Relaxed point defects in BaSrO2 (P4/mmm)

Each is one defect in a periodic cell, named by the atoms that it adds and removes. Nearby atoms may have rearranged, and its site needn't be the most stable one. Unless it was free, the lattice is the bulk crystal's, which may come from another functional.

Na in place of one Sr atom (Ba12NaO24Sr11, charge -1), loosely relaxed in r2SCAN:
48
Lattice="-3.7996 -7.5993 -5.3684 3.7996 -7.5993 5.3684 -7.5993 3.7996 5.3684" pbc="T T T"
O -3.893 -7.693 -2.684
Na -1.913 -5.771 -2.653
Sr -5.689 -5.678 -2.68
O -1.905 -13.299 0.012
O -1.901 -9.507 -0.029
Ba -7.596 -7.59 -0.009
Ba -3.772 -7.567 -0.026
Ba -0.031 -7.582 -0.016
O -9.501 -5.704 0.022
O -5.703 -5.692 -0.033
Ba -11.368 -3.773 0.024
Ba -7.624 -3.775 0.021
Ba -3.776 -3.818 -0.026
Ba -0.033 -3.821 -0.03
O -5.698 -1.906 0.031
O -1.896 -1.89 -0.037
O -1.901 -5.697 0.206
O -3.768 -11.394 2.674
O -0.13 -11.288 2.685
Sr -5.699 -9.484 2.664
Sr -1.901 -9.488 2.684
Sr 1.896 -9.496 2.682
O -7.621 -7.594 2.677
O -3.803 -7.595 2.689
O 0.034 -7.591 2.696
Sr -9.498 -5.707 2.677
Sr -5.694 -5.703 2.676
Sr -1.911 -5.715 2.69
O -7.49 -3.897 2.687
O -3.826 -3.794 2.682
O 0.033 -3.799 2.685
Sr -5.708 -1.904 2.669
Sr -1.9 -1.897 2.671
O -3.789 0.001 2.686
O -7.462 0.12 2.689
O -5.697 -9.5 5.125
O -1.89 -1.891 5.339
Ba -7.569 -7.624 5.396
Ba -3.827 -7.629 5.41
Ba -0.009 -7.606 5.378
O -5.701 -5.694 5.395
O -1.905 -5.703 5.367
Ba -3.795 -3.8 5.363
Ba -0.002 -3.8 5.362
O -5.697 -1.898 5.357
O -3.834 -3.796 8.044
Sr -5.698 -1.896 8.045
Sr -1.893 -5.689 8.054

Na in place of one Sr atom (Ba12NaO24Sr11, charge +1), loosely relaxed in r2SCAN:
48
Lattice="-3.7996 -7.5993 -5.3684 3.7996 -7.5993 5.3684 -7.5993 3.7996 5.3684" pbc="T T T"
Ba -3.747 -7.571 -5.271
O -2.66 -7.478 -2.71
Sr -5.863 -5.504 -2.667
Na -1.918 -5.312 -2.636
Ba -3.709 -7.586 -0.152
Ba -7.549 -7.619 -0.014
O -5.707 -5.706 -0.047
Ba -0.054 -3.856 -0.038
Ba -3.836 -3.825 -0.017
O -1.878 -1.879 0.023
O -1.895 -13.327 0.117
O -1.902 -9.546 0.088
Ba -7.68 -3.761 0.124
O -5.727 -1.916 0.235
O -1.935 -5.686 0.313
Sr -5.682 -9.53 2.634
Sr -1.907 -9.484 2.618
O -3.767 -7.606 2.592
O 0.027 -7.612 2.615
Sr -9.485 -6.034 2.637
Sr -2.069 -2.137 2.641
O -0.091 -11.282 2.707
Sr 1.878 -9.5 2.735
O -7.54 -7.602 2.667
Sr -5.508 -5.894 2.654
Sr -1.837 -5.793 2.713
O -0.018 -3.83 2.698
O -8.726 -3.667 2.709
O -3.944 -3.743 2.713
Sr -5.59 -1.705 2.708
O -3.729 -0.039 2.669
O -7.563 0.13 2.683
O -3.814 -11.414 2.766
O -5.684 -9.503 5.017
O -1.862 -1.904 5.129
O -5.724 -5.682 5.179
Ba -7.654 -3.794 5.265
Ba -7.552 -7.646 5.411
Ba -3.814 -7.646 5.417
Ba 0.005 -7.605 5.361
O -1.918 -5.718 5.428
Ba -3.835 -3.843 5.396
Ba -0.029 -3.815 5.374
O -5.717 -1.928 5.39
O -5.702 1.84 5.36
Sr -5.691 -2.004 8.024
Sr -1.984 -5.66 8.093
O -3.841 -3.803 8.126
